Relaxed structures from a DFT study of the threading screw (c-type) dislocation in GaN (P63mc)

They can include metastable forms and reference structures, such as a clean host or a free molecule. Learned potentials proposed many of the starting structures, and made any amorphous part.

A clean dipole's atoms and cell (168 Ga and 168 N atoms), relaxed in r2SCAN:
336
Lattice="17.4451 -19.3426 2.7233 20.6554 19.3426 -2.769 0 0 5.1837" pbc="T T T"
N 14.593 11.944 -1.694
N 27.237 11.992 -1.67
N 17.758 11.961 -1.467
N 24.079 12.001 -1.456
N 16.185 14.709 -1.452
Ga 11.372 10.108 -1.379
N 20.911 11.989 -1.386
N 19.325 14.767 -1.27
N 22.501 14.774 -1.252
Ga 14.552 10.112 -1.065
Ga 27.267 10.145 -1.087
Ga 25.678 7.383 -0.961
N 20.912 17.541 -1
Ga 16.138 7.359 -0.887
Ga 17.733 10.12 -0.852
Ga 24.089 10.148 -0.865
Ga 16.145 12.866 -0.9
Ga 25.688 12.912 -0.864
Ga 19.318 7.358 -0.752
Ga 22.498 7.377 -0.777
Ga 20.907 10.138 -0.783
Ga 19.316 12.9 -0.737
Ga 22.501 12.906 -0.726
Ga 17.714 4.592 -0.631
Ga 20.912 4.598 -0.587
Ga 17.716 15.654 -0.63
Ga 20.909 15.661 -0.536
N 32.048 2.069 -0.056
N 5.05 4.615 -0.122
N 33.594 4.687 0.025
Ga 14.546 -0.976 0.149
Ga 1.855 0.906 0.099
Ga 5.044 0.904 0.121
Ga 36.77 0.908 0.079
Ga 24.069 -0.967 0.183
Ga 33.584 0.967 0.196
N 9.903 1.957 0.204
N 8.24 4.641 0.151
Ga 8.242 0.981 0.291
Ga 30.454 1.047 0.45
N 30.395 4.697 0.44
N 9.823 7.381 0.418
Ga 27.123 -1.072 0.495
Ga 6.615 3.679 0.547
Ga 11.581 -1.05 0.556
N 11.425 4.647 0.639
N 11.412 10.132 0.576
N 28.865 -1.991 0.678
N 28.807 7.417 0.682
Ga 13.01 -3.785 0.837
Ga 25.611 -3.786 0.792
Ga 32.054 3.772 0.79
N 13.002 7.378 0.783
N 30.459 -4.667 0.908
N 27.2 4.671 0.898
Ga 8.191 6.452 0.865
N 14.584 10.136 0.89
N 27.229 10.172 0.869
Ga 9.768 3.716 0.965
N 25.634 7.406 0.994
Ga 27.226 -6.49 1.128
N 8.175 -4.594 1.086
N 9.827 -1.866 1.074
N 13.052 1.946 1.132
N 14.598 4.625 1.09
Ga 30.45 6.502 1.121
N 16.171 7.368 1.067
N 17.748 10.139 1.102
N 24.062 10.165 1.089
N 16.164 12.913 1.056
N 25.654 12.941 1.092
Ga 11.382 -6.46 1.194
N 28.868 1.928 1.171
N 24.039 4.635 1.228
Ga 11.364 6.468 1.248
N 19.32 7.352 1.203
N 22.471 7.383 1.178
N 20.899 10.151 1.171
N 19.323 12.927 1.218
N 22.486 12.93 1.228
Ga 28.801 -3.766 1.308
N 32.097 -1.941 1.282
Ga 11.394 1.047 1.344
N 25.539 1.945 1.263
Ga 28.864 3.813 1.299
N 17.73 4.564 1.327
Ga 28.855 9.24 1.337
N 17.735 15.707 1.329
Ga 9.788 -9.207 1.36
N 5.025 -4.559 1.394
N 20.899 4.572 1.371
Ga 12.961 9.214 1.387
N 20.907 15.695 1.419
Ga 30.405 -6.491 1.511
Ga 9.829 -3.693 1.52
Ga 30.415 -1.023 1.498
Ga 27.155 0.984 1.51
Ga 27.262 6.501 1.497
Ga 14.548 11.968 1.536
Ga 8.21 -6.445 1.614
N 6.65 -1.775 1.608
N 16.121 1.78 1.565
N 22.481 1.793 1.623
Ga 12.956 3.763 1.587
Ga 14.553 6.47 1.617
Ga 25.675 9.239 1.621
Ga 27.272 11.993 1.559
N 3.451 -1.796 1.742
N 35.176 -1.798 1.657
N 19.304 1.79 1.663
Ga 16.142 9.212 1.658
Ga 31.993 -3.757 1.79
Ga 25.669 3.761 1.771
Ga 17.724 6.437 1.836
Ga 24.079 6.481 1.771
Ga 19.318 9.205 1.796
Ga 22.494 9.227 1.784
Ga 17.728 11.972 1.763
Ga 20.904 11.983 1.842
Ga 24.091 11.992 1.773
Ga 16.129 14.732 1.779
Ga 20.908 6.444 1.888
Ga 6.648 -3.676 1.995
N 17.7 -0.973 2.031
N 20.91 -0.97 2.043
N 36.753 0.96 2.038
Ga 16.118 3.679 1.96
Ga 22.503 3.689 2.04
Ga 19.307 14.745 1.957
Ga 22.5 14.744 1.975
N 14.464 -0.995 2.109
N 24.137 -0.981 2.14
N 1.853 0.955 2.056
N 5.055 0.965 2.079
N 33.537 0.975 2.148
Ga 19.311 3.679 2.091
Ga 3.447 -3.679 2.189
Ga 8.272 -0.913 2.249
Ga 14.502 0.935 2.226
N 8.272 1.017 2.238
Ga 20.905 17.497 2.226
Ga 33.555 -0.949 2.315
Ga 24.089 0.944 2.302
N 16.104 -3.713 2.446
N 19.308 -3.714 2.36
N 22.51 -3.713 2.441
Ga 36.759 -0.93 2.446
Ga 17.705 0.927 2.393
Ga 20.899 0.929 2.416
N 19.301 -14.733 2.516
Ga 1.854 -0.929 2.494
Ga 5.054 -0.93 2.452
N 6.646 3.702 2.501
N 16.109 -14.72 2.575
N 17.712 -6.46 2.602
N 20.902 -6.463 2.598
N 17.71 -11.973 2.667
N 20.897 -11.977 2.674
N 19.305 -9.218 2.674
N 25.718 -3.693 2.727
N 31.955 3.689 2.728
N 24.083 -11.968 2.836
N 14.529 -11.943 2.809
N 16.121 -9.21 2.752
N 22.491 -9.22 2.753
N 14.521 -6.456 2.783
N 24.092 -6.464 2.761
N 12.894 -3.703 2.769
Ga 16.1 -1.813 2.823
Ga 19.304 -1.825 2.778
Ga 22.503 -1.817 2.838
Ga 3.448 1.822 2.793
Ga 35.169 1.816 2.831
N 8.236 6.439 2.82
Ga 6.636 1.807 2.903
N 9.847 3.679 2.922
N 12.93 -9.19 2.984
N 25.677 -9.215 2.978
N 9.825 9.185 3.008
Ga 17.709 -15.675 3.096
Ga 20.888 -15.679 3.106
N 11.338 -11.925 3.094
N 27.276 -6.451 3.084
Ga 17.716 -4.586 3.102
Ga 20.897 -4.59 3.1
Ga 5.029 4.583 3.105
N 30.4 6.464 3.075
Ga 14.534 -15.655 3.22
N 11.328 -6.424 3.152
Ga 12.885 -1.799 3.155
Ga 25.691 -1.792 3.163
Ga 28.917 1.767 3.21
Ga 32.025 1.799 3.18
N 11.418 6.426 3.205
Ga 16.129 -12.901 3.322
Ga 19.3 -12.913 3.258
Ga 22.471 -12.909 3.343
Ga 17.72 -10.138 3.336
Ga 20.886 -10.141 3.339
N 9.746 -9.176 3.316
Ga 16.139 -7.361 3.35
Ga 19.306 -7.363 3.261
Ga 22.474 -7.368 3.341
Ga 14.541 -4.588 3.306
Ga 24.074 -4.593 3.282
N 28.873 -3.645 3.265
N 11.409 0.762 3.327
N 28.81 3.699 3.316
Ga 33.6 4.596 3.258
N 13.003 9.183 3.342
N 28.813 9.219 3.291
Ga 9.787 1.83 3.434
Ga 8.196 4.588 3.38
Ga 12.971 -12.86 3.538
Ga 14.552 -10.118 3.487
Ga 24.055 -10.136 3.494
N 30.445 -6.438 3.468
N 9.724 -3.614 3.491
N 30.488 -0.827 3.455
N 27.22 0.827 3.501
N 27.227 6.443 3.452
Ga 12.965 -7.352 3.609
Ga 25.645 -7.371 3.578
N 8.162 -6.404 3.572
N 12.997 3.626 3.552
N 14.583 6.412 3.574
Ga 9.782 7.355 3.648
N 16.171 9.185 3.612
N 25.65 9.22 3.576
Ga 27.235 -4.601 3.67
N 11.317 -0.674 3.661
N 27.285 -0.655 3.708
N 30.424 0.648 3.681
N 25.649 3.649 3.729
Ga 30.449 4.62 3.676
N 24.067 6.434 3.727
N 22.49 9.213 3.738
Ga 11.379 -10.105 3.769
Ga 27.227 -10.131 3.776
Ga 11.378 -4.586 3.777
N 32.025 -3.646 3.752
N 17.744 6.406 3.792
N 20.91 6.416 3.843
N 19.333 9.19 3.751
Ga 28.816 -7.375 3.922
Ga 28.908 -1.817 3.912
N 16.149 3.624 3.92
Ga 11.365 4.602 3.871
Ga 28.854 7.381 3.91
Ga 9.793 -7.352 3.986
N 6.588 -3.624 3.954
N 19.321 3.642 4.046
N 22.492 3.636 3.999
Ga 12.959 7.359 4.013
Ga 30.397 -4.613 4.14
N 3.422 -3.644 4.144
Ga 27.275 4.611 4.133
N 8.121 -0.799 4.241
N 14.55 0.813 4.205
Ga 8.215 -4.6 4.316
Ga 9.685 -1.846 4.303
N 33.61 -0.816 4.294
N 24.071 0.823 4.275
N 17.72 0.88 4.35
Ga 14.533 4.599 4.321
N 1.842 -0.89 4.449
N 5.011 -0.879 4.408
N 36.765 -0.884 4.402
N 20.902 0.883 4.373
Ga 12.922 1.821 4.355
Ga 32.016 -1.836 4.517
Ga 25.687 1.835 4.486
Ga 24.095 4.612 4.459
Ga 5.038 -4.593 4.62
N 19.309 -1.87 4.736
N 16.133 -1.891 4.783
N 22.485 -1.888 4.798
Ga 6.629 -1.836 4.83
Ga 16.09 1.828 4.786
Ga 22.52 1.834 4.846
N 3.456 1.861 4.75
N 35.173 1.885 4.79
Ga 35.15 -1.832 4.881
Ga 19.306 1.846 4.887
N 6.658 1.884 4.863
Ga 3.439 -1.846 4.967
N 17.7 -15.64 5.052
N 20.896 -15.641 5.061
N 17.714 -4.628 5.059
N 20.901 -4.629 5.057
N 13.028 -2.11 5.1
N 25.586 -2.091 5.107
N 14.501 -15.637 5.177
N 19.301 -12.896 5.211
N 19.305 -7.383 5.215
N 24.067 -4.696 5.232
N 16.109 -12.889 5.276
N 22.49 -12.896 5.297
N 17.713 -10.144 5.289
N 20.893 -10.147 5.292
N 16.128 -7.399 5.303
N 22.482 -7.406 5.294
N 14.545 -4.691 5.255
Ga 17.719 -0.905 5.253
Ga 20.895 -0.905 5.266
N 24.083 -10.151 5.447
N 14.521 -10.133 5.44
Ga 17.703 -17.518 5.515
N 12.92 -12.883 5.491
N 25.679 -7.412 5.532
N 12.924 -7.385 5.563
N 27.283 -4.689 5.618
Ga 19.308 -3.669 5.587
Ga 19.297 -14.759 5.744
N 11.335 -10.123 5.723
N 11.312 -4.65 5.726
Ga 16.137 -3.686 5.673
Ga 22.479 -3.688 5.668
Ga 16.117 -14.754 5.803
Ga 17.724 -6.442 5.832
Ga 20.889 -6.444 5.827
Ga 17.716 -11.989 5.896
Ga 20.884 -11.991 5.904
Ga 19.304 -9.214 5.904
N 9.741 -7.373 5.94
N 28.865 -7.413 5.876
Ga 14.545 -11.979 6.04
Ga 16.141 -9.222 5.983
Ga 22.467 -9.228 5.983
Ga 14.569 -6.478 6.015
Ga 24.045 -6.486 5.992
Ga 24.055 -11.991 6.066
Ga 12.966 -9.211 6.213
Ga 25.641 -9.233 6.208
Ga 11.376 -11.963 6.323
N 17.704 -17.48 7.472

A clean dipole's atoms and cell (168 Ga and 168 N atoms), relaxed in r2SCAN:
336
Lattice="17.5913 -19.2551 2.5217 20.628 19.2551 -2.5908 0 0 5.1837" pbc="T T T"
N 16.962 10.529 -1.399
N 23.314 10.566 -1.381
N 15.374 13.291 -1.437
N 24.901 13.339 -1.365
N 20.139 10.548 -1.312
N 18.549 13.3 -1.247
N 21.722 13.323 -1.227
Ga 13.746 8.692 -0.973
Ga 26.522 8.725 -0.981
N 20.115 16.079 -1.006
N 23.294 16.094 -1.048
Ga 15.342 11.443 -0.852
Ga 24.92 5.988 -0.767
Ga 24.928 11.48 -0.814
Ga 15.339 5.942 -0.732
Ga 16.938 8.696 -0.75
Ga 20.134 8.712 -0.672
Ga 23.329 8.729 -0.749
Ga 18.536 11.449 -0.681
Ga 21.73 11.468 -0.668
Ga 18.538 5.959 -0.587
Ga 21.731 5.977 -0.595
Ga 16.938 14.186 -0.623
Ga 23.321 14.22 -0.575
Ga 20.126 14.207 -0.521
Ga 16.948 3.208 -0.415
Ga 20.14 3.223 -0.363
Ga 23.322 3.243 -0.431
Ga 18.513 16.949 -0.3
Ga 21.701 16.961 -0.283
N 4.243 3.237 -0.228
Ga 18.568 0.468 -0.084
Ga 21.738 0.482 -0.072
Ga 24.881 0.514 -0.097
N 32.846 3.27 -0.129
N 7.484 3.205 0.066
Ga 23.386 -2.264 0.3
Ga 2.628 2.288 0.254
Ga 34.468 2.274 0.26
N 28.247 -3.186 0.412
Ga 13.817 -2.281 0.376
Ga 5.818 2.284 0.392
N 31.226 5.973 0.358
Ga 26.562 -2.241 0.538
N 29.571 3.245 0.549
N 9.046 5.938 0.471
Ga 31.293 2.419 0.564
N 29.651 8.735 0.626
Ga 24.986 -5.017 0.705
N 8.931 -3.158 0.747
Ga 32.886 5.052 0.729
N 10.614 8.7 0.653
Ga 12.242 -5.015 0.84
Ga 10.607 -2.246 0.833
Ga 9.03 2.25 0.842
N 10.706 3.161 0.753
N 28.054 5.976 0.83
N 7.432 -5.925 0.908
Ga 7.395 5.018 0.859
N 12.206 5.926 0.911
Ga 26.576 -7.783 1.001
N 13.783 8.689 0.982
N 26.481 8.736 0.975
Ga 10.656 -7.769 1.1
Ga 28.153 -5.011 1.111
N 31.371 -3.181 1.077
Ga 8.983 7.771 1.117
N 15.383 11.436 1.101
N 24.896 11.499 1.142
N 26.492 3.176 1.244
Ga 29.7 5.046 1.209
N 15.367 5.918 1.224
N 24.899 5.958 1.188
N 16.959 8.684 1.205
N 23.311 8.723 1.205
Ga 9.068 -4.984 1.334
N 5.839 -3.131 1.345
N 13.798 3.136 1.343
Ga 10.57 4.987 1.342
N 20.135 8.704 1.282
N 18.549 11.459 1.273
N 21.722 11.479 1.285
N 16.97 14.219 1.332
Ga 29.747 -7.796 1.358
N 34.542 -3.202 1.422
N 18.549 5.931 1.367
N 21.727 5.948 1.36
Ga 28.11 7.809 1.444
N 20.133 14.233 1.433
N 23.304 14.25 1.379
Ga 7.485 -7.77 1.482
Ga 29.697 -2.275 1.478
N 16.971 3.164 1.542
N 23.33 3.185 1.526
Ga 12.155 7.772 1.483
Ga 31.334 -5.051 1.601
N 28.192 0.35 1.622
N 20.152 3.179 1.593
Ga 13.75 10.529 1.596
Ga 26.521 10.568 1.625
Ga 28.121 2.296 1.744
Ga 26.525 5.057 1.721
N 18.542 16.991 1.655
N 21.708 16.998 1.671
Ga 5.892 -5.016 1.791
N 32.958 -0.468 1.755
N 36.082 -0.419 1.808
N 7.308 -0.287 1.817
N 12.329 0.295 1.81
N 15.439 0.393 1.842
Ga 31.22 0.353 1.844
Ga 13.747 5.02 1.791
Ga 15.342 7.776 1.773
Ga 24.929 7.811 1.759
Ga 16.946 10.521 1.832
Ga 23.332 10.56 1.848
Ga 15.362 13.252 1.794
Ga 7.418 -2.212 1.943
N 1.038 -0.411 1.877
N 4.197 -0.388 1.851
N 18.597 0.417 1.871
N 21.775 0.425 1.885
N 24.966 0.416 1.866
Ga 12.218 2.218 1.941
Ga 18.541 7.787 1.924
Ga 21.736 7.804 1.921
Ga 20.138 10.542 1.918
Ga 24.927 13.318 1.862
N 29.41 -0.371 1.989
Ga 16.946 5.038 2.016
Ga 23.335 5.06 1.997
Ga 18.539 13.281 1.983
Ga 21.73 13.299 2.002
Ga 32.925 -2.344 2.058
Ga 20.143 5.05 2.08
N 18.623 -16.022 2.216
Ga 4.258 -2.28 2.223
N 17.021 -2.342 2.189
N 20.213 -2.329 2.178
N 2.615 2.348 2.209
Ga 15.378 2.284 2.219
Ga 24.936 2.316 2.192
N 34.442 2.329 2.214
Ga 20.122 16.038 2.221
Ga 23.315 16.052 2.178
N 15.415 -16.023 2.262
N 13.841 -2.372 2.329
N 23.419 -2.324 2.26
Ga 18.562 2.298 2.308
Ga 21.75 2.308 2.309
N 5.795 2.378 2.345
N 18.618 -5.074 2.408
N 17.011 -13.286 2.455
N 20.219 -13.283 2.464
N 18.614 -10.547 2.549
N 20.218 -7.807 2.548
N 15.422 -5.085 2.507
N 21.819 -5.065 2.457
N 26.654 -2.336 2.513
N 13.807 -13.275 2.605
N 23.433 -13.291 2.639
N 15.409 -10.547 2.63
N 21.822 -10.545 2.622
N 17.015 -7.813 2.565
Ga 13.885 -0.469 2.636
Ga 17.019 -0.457 2.606
Ga 20.186 -0.447 2.616
Ga 23.368 -0.432 2.645
Ga 34.484 0.432 2.565
Ga 37.666 0.449 2.554
Ga 2.616 0.46 2.618
Ga 5.751 0.473 2.646
N 31.232 2.215 2.558
N 13.814 -7.813 2.737
N 23.422 -7.8 2.683
N 25.02 -5.049 2.661
Ga 26.557 -0.425 2.663
N 32.831 5.032 2.68
Ga 17.028 -16.972 2.766
N 25.026 -10.55 2.845
N 12.231 -5.086 2.793
N 10.677 -2.402 2.794
Ga 10.819 -0.507 2.841
N 8.959 2.411 2.804
N 7.404 5.092 2.812
N 12.204 -10.533 2.865
Ga 18.62 -3.203 2.894
Ga 21.809 -3.19 2.933
Ga 8.819 0.515 2.852
Ga 18.615 -14.218 3.017
N 26.615 -7.789 2.957
Ga 15.446 -3.213 2.977
Ga 4.191 3.217 2.999
Ga 15.428 -14.223 3.079
Ga 21.801 -14.216 3.106
N 10.612 -7.766 3.058
Ga 17.031 -5.96 3.13
Ga 20.215 -5.951 3.108
N 28.221 -5.033 3.072
Ga 25.011 -3.166 3.108
Ga 32.84 3.123 3.092
N 9.024 7.773 3.074
Ga 17.022 -11.468 3.184
Ga 20.209 -11.462 3.184
Ga 18.619 -8.71 3.192
Ga 23.4 -5.941 3.235
N 29.638 4.999 3.169
Ga 13.837 -11.46 3.339
Ga 23.394 -11.465 3.34
Ga 15.434 -8.715 3.282
Ga 21.805 -8.704 3.255
N 29.793 -7.797 3.315
Ga 13.854 -5.968 3.315
N 9.013 -4.982 3.295
Ga 12.295 -3.228 3.27
Ga 7.342 3.233 3.285
N 10.624 4.988 3.303
N 7.438 -7.748 3.44
N 29.969 -2.406 3.447
N 12.199 7.753 3.441
N 28.068 7.786 3.401
Ga 12.244 -8.701 3.522
Ga 24.987 -8.707 3.463
Ga 26.575 -5.939 3.528
Ga 10.657 -11.461 3.645
N 31.422 -5.081 3.552
Ga 28.227 -3.195 3.646
Ga 31.288 5.928 3.582
N 13.785 10.524 3.552
N 26.486 10.563 3.581
Ga 10.661 -5.928 3.68
N 5.848 -4.976 3.749
N 27.944 2.254 3.699
N 13.79 4.981 3.749
N 26.458 5.044 3.675
Ga 8.977 5.934 3.695
N 15.372 7.759 3.729
N 24.894 7.804 3.713
Ga 28.159 -8.716 3.784
Ga 29.64 3.155 3.768
Ga 9.07 -8.691 3.873
Ga 9.08 -3.157 3.949
N 7.417 -2.17 3.89
N 12.218 2.176 3.889
N 23.304 5.039 3.95
N 18.55 7.777 3.877
N 21.725 7.795 3.874
Ga 10.569 8.697 3.881
Ga 29.702 8.715 3.853
Ga 29.757 -5.967 3.952
N 32.993 -2.263 4.014
Ga 29.85 -0.547 4.029
Ga 10.557 3.163 3.955
N 16.963 5.009 3.971
N 20.138 5.026 4.033
Ga 7.486 -5.926 4.135
N 24.87 2.281 4.143
Ga 12.152 5.931 4.138
Ga 28.111 5.959 4.057
N 4.258 -2.237 4.177
N 15.379 2.242 4.174
Ga 31.399 -3.296 4.326
N 18.557 2.263 4.263
N 21.725 2.274 4.263
N 34.523 0.504 4.515
N 37.686 0.491 4.508
Ga 26.501 3.256 4.471
Ga 5.902 -3.182 4.567
N 13.776 -0.512 4.585
N 16.981 -0.494 4.559
N 20.161 -0.485 4.57
N 23.316 -0.48 4.597
N 26.401 -0.488 4.621
N 2.651 0.499 4.572
N 5.858 0.516 4.595
Ga 13.735 3.187 4.566
N 17.015 -16.92 4.723
Ga 34.533 -3.232 4.651
N 18.603 -3.229 4.85
Ga 28.013 0.492 4.814
N 15.391 -3.234 4.933
N 21.81 -3.223 4.89
Ga 32.933 -0.475 4.929
N 15.407 -14.185 5.034
N 18.609 -14.175 4.971
Ga 36.099 -0.474 5.036
N 10.421 -0.426 4.984
N 9.215 0.427 4.986
Ga 12.167 0.45 5.049
N 31.29 0.493 4.982
N 21.805 -14.165 5.059
N 17.008 -11.443 5.137
N 20.212 -11.436 5.138
N 18.613 -8.702 5.146
N 17.007 -5.968 5.085
N 20.217 -5.962 5.062
N 25.022 -3.218 5.069
Ga 1.061 -0.463 5.105
Ga 4.252 -0.457 5.081
Ga 7.468 -0.445 5.056
Ga 15.381 0.461 5.073
N 15.404 -8.707 5.237
N 21.82 -8.699 5.209
N 23.427 -5.961 5.191
N 12.152 -3.202 5.235
N 13.803 -11.455 5.294
N 23.413 -11.436 5.294
N 13.793 -5.961 5.273
Ga 18.608 -16.05 5.444
N 25.024 -8.713 5.419
Ga 17.007 -2.286 5.417
Ga 20.197 -2.28 5.405
Ga 15.42 -16.064 5.488
N 12.201 -8.705 5.479
N 26.627 -5.957 5.486
N 10.612 -11.474 5.602
N 10.59 -5.936 5.64
Ga 18.614 -5.035 5.638
Ga 17.014 -13.302 5.684
Ga 20.197 -13.291 5.693
N 28.205 -8.727 5.741
Ga 15.427 -5.037 5.737
Ga 21.803 -5.028 5.686
Ga 13.826 -13.321 5.832
Ga 18.61 -10.542 5.779
N 9.024 -8.701 5.83
Ga 17.02 -7.791 5.795
Ga 20.208 -7.784 5.778
Ga 23.375 -13.282 5.865
Ga 15.424 -10.55 5.86
Ga 21.796 -10.534 5.851
Ga 23.397 -7.783 5.911
N 29.796 -5.959 5.909
Ga 13.834 -7.788 5.967
Ga 12.242 -10.549 6.092
Ga 24.987 -10.548 6.072
